Relaxed point defects in InWFO4 (C2/c)

Each is one defect in a periodic cell, named by the atoms that it adds and removes. Nearby atoms may have rearranged, and its site needn't be the most stable one. Unless it was free, the lattice is the bulk crystal's, which may come from another functional.

One interstitial H atom (F10HIn10O40W10, charge +1), loosely relaxed in r2SCAN:
71
Lattice="4.1375 -7.8979 6.9781 4.1482 -7.8979 -6.979 8.2803 3.949 6.9776" pbc="T T T"
O 4.482 -7.987 -4.646
In 6.26 -7.842 -3.497
O 5.775 -5.791 -3.092
O 8.036 -7.663 -2.352
O 3.96 -3.622 -2.411
F 5.257 -8.432 -1.751
W 5.147 -4.789 -1.768
O 6.432 -11.663 -1.035
O 6.499 -3.944 -0.981
O 4.359 -5.859 -0.589
O 8.735 -9.738 -0.416
In 8.278 -11.789 -0.019
In 8.326 -3.978 0.045
O 7.801 -13.805 0.442
O 3.653 -2.087 0.451
O 8.022 -6.088 0.641
O 10.108 -12.052 1.022
O 5.882 -7.898 0.991
O 10.06 -4.002 1.237
W 11.424 -11.065 1.704
F 11.123 -7.473 1.66
F 7.462 -10.938 1.842
W 7.216 -7.127 1.802
F 7.232 -3.484 1.774
W 3.061 -3.089 1.794
W 11.424 -2.995 1.786
F 3.193 0.58 1.769
H 8.072 -9.473 2.256
O 4.363 -4.179 2.346
O 8.349 -8.525 2.451
O 10.774 -10.083 3.046
O 6.557 -6.107 3.072
O 2.581 -2.01 3.119
O 10.927 -1.915 3.11
In 6.261 -11.749 3.534
In 10.339 -8.08 3.512
In 6.124 -3.982 3.472
O 9.482 -6.146 3.701
O 5.79 -9.703 3.9
O 5.683 -1.931 3.884
O 14.074 -9.79 3.96
O 12.116 -7.747 4.583
O 7.9 -3.876 4.611
W 9.208 -4.996 5.061
F 5.072 -4.514 5.195
W 5.179 -0.848 5.199
F 13.488 -12.402 5.264
W 13.436 -8.754 5.253
W 5.168 -8.715 5.252
F 9.335 -8.596 5.277
F 9.436 -0.495 5.303
O 10.671 -4.066 5.473
O 6.567 0.121 5.742
O 6.498 -7.733 5.911
O 12.8 -9.81 6.525
O 8.739 -5.918 6.497
O 8.687 2.06 6.521
In 12.295 -3.955 6.83
In 8.315 -7.959 7.014
In 8.256 0.005 6.986
O 12.024 -5.983 7.391
O 7.881 -2.071 7.428
O 10.132 -8.054 8.113
O 9.934 -0.094 8.239
F 11.311 -3.424 8.612
W 11.456 -7.023 8.715
O 12.824 -8.013 9.308
O 8.596 -4.175 9.324
O 10.879 -5.981 10.029
In 10.369 -3.941 10.462
O 12.146 -3.727 11.596

One interstitial H atom (F10HIn10O40W10, charge -1), loosely relaxed in r2SCAN:
71
Lattice="4.1375 -7.8979 6.9781 4.1482 -7.8979 -6.979 8.2803 3.949 6.9776" pbc="T T T"
O 4.429 -8.046 -4.52
In 6.221 -7.869 -3.43
O 5.768 -5.811 -3.063
O 8.031 -7.75 -2.351
O 3.918 -3.707 -2.386
F 9.403 -4.762 -1.763
W 5.221 -4.742 -1.756
F 5.206 -8.284 -1.655
O 6.607 -3.797 -1.162
O 6.477 -11.722 -1.08
O 8.775 -9.86 -0.473
O 4.597 -5.732 -0.414
In 8.279 -11.926 -0.032
In 8.385 -4.161 -0.017
O 7.877 -13.991 0.43
O 7.827 -6.159 0.434
O 3.632 -2 0.49
O 10.115 -12.09 1.002
O 5.806 -8.089 1.186
O 10.131 -4.268 1.213
W 11.367 -11.029 1.7
F 11.236 -7.42 1.692
F 7.235 -3.595 1.68
F 7.378 -11.319 1.771
W 7.187 -7.136 1.78
W 3.066 -3.055 1.803
W 11.383 -3.128 1.769
F 3.1 0.589 1.806
O 8.479 -8.17 2.434
O 4.389 -4.113 2.351
O 10.655 -10.03 2.982
O 10.759 -2.024 3.018
O 6.628 -6.057 3.072
O 2.532 -2.02 3.147
In 6.192 -3.998 3.445
In 6.245 -11.796 3.49
In 10.303 -7.974 3.511
O 5.742 -1.949 3.855
O 5.885 -9.738 4.012
O 9.913 -5.899 3.97
O 13.922 -9.904 4.189
O 12.068 -7.916 4.582
O 7.972 -3.827 4.556
W 9.309 -4.794 5.227
F 5.131 -4.549 5.172
W 5.199 -0.911 5.191
W 5.184 -8.728 5.29
F 9.203 -8.456 5.251
F 9.441 -0.497 5.302
W 13.339 -8.797 5.508
O 10.572 -3.659 5.771
O 6.55 0.089 5.776
O 6.449 -7.671 5.972
O 8.687 -5.775 6.575
O 8.681 2.06 6.572
O 13.091 -10.095 6.731
H 12.392 -7.939 6.986
In 8.27 -7.837 7.031
In 12.314 -3.781 7.006
In 8.27 -0.001 6.988
O 11.758 -5.754 7.205
O 7.864 -2.063 7.406
O 10.052 -8.028 8.118
O 9.99 -0.099 8.197
W 11.489 -7.014 8.465
F 11.294 -3.158 8.74
O 12.764 -7.888 9.39
O 8.523 -4.114 9.373
O 10.928 -5.874 9.761
In 10.343 -3.944 10.474
O 12.164 -3.79 11.576

One interstitial H atom (F10HIn10O40W10, atomic moments summing to 0.6 μB), loosely relaxed in r2SCAN:
71
Lattice="4.1375 -7.8979 6.9781 4.1482 -7.8979 -6.979 8.2803 3.949 6.9776" pbc="T T T"
O 4.401 -8.073 -4.61
In 6.202 -7.897 -3.516
O 5.757 -5.844 -3.103
O 7.99 -7.724 -2.39
O 3.885 -3.737 -2.354
F 5.188 -8.457 -1.76
W 5.186 -4.81 -1.773
O 6.536 -3.831 -1.157
O 6.483 -11.722 -1.063
O 8.727 -9.791 -0.461
O 4.59 -5.852 -0.463
In 8.312 -11.84 0.001
In 4.154 -7.898 -0.021
In 8.304 -3.95 -0.016
O 7.899 -6.004 0.442
O 3.717 -2.037 0.429
O 7.99 -13.906 0.454
O 10.098 -11.959 1.129
O 5.944 -8.042 1.098
O 10.072 -4.058 1.133
F 7.271 -11.295 1.746
W 11.431 -10.954 1.745
F 11.335 -7.312 1.687
W 7.265 -7.037 1.742
F 7.248 -3.395 1.719
W 3.112 -3.082 1.734
F 3.081 0.546 1.711
W 11.403 -3.037 1.758
O 4.427 -4.119 2.342
O 8.56 -8.074 2.394
O 6.66 -5.988 3.042
O 10.854 -9.909 3.063
O 2.533 -2.048 3.06
O 10.924 -2.037 3.171
In 6.243 -11.835 3.499
In 10.367 -7.865 3.471
In 6.21 -3.941 3.468
O 5.753 -9.789 3.885
O 14.096 -9.763 3.893
O 9.879 -5.83 3.903
O 5.748 -1.892 3.884
O 12.198 -7.656 4.516
O 7.982 -3.762 4.614
F 13.521 -12.371 5.235
W 5.199 -8.737 5.207
W 13.452 -8.729 5.185
W 9.304 -4.791 5.225
F 5.158 -4.479 5.208
W 5.165 -0.851 5.201
F 9.327 -0.529 5.229
F 9.42 -8.421 5.266
O 6.557 -7.748 5.795
O 10.639 -3.793 5.849
O 6.499 0.162 5.808
O 12.751 -9.78 6.441
O 8.714 -5.834 6.537
O 8.744 2.076 6.523
In 8.306 -7.89 6.971
In 8.273 0.035 6.955
O 12.004 -6.004 7.402
O 7.865 -2.019 7.405
H 14.014 -9.566 8.144
O 10.068 -8.024 8.135
O 10.052 -0.128 8.092
W 11.418 -7.029 8.73
F 11.417 -3.389 8.706
O 12.74 -8.069 9.336
O 8.606 -4.085 9.335
O 10.856 -5.973 10.042
In 10.389 -3.922 10.457
O 12.171 -3.743 11.576
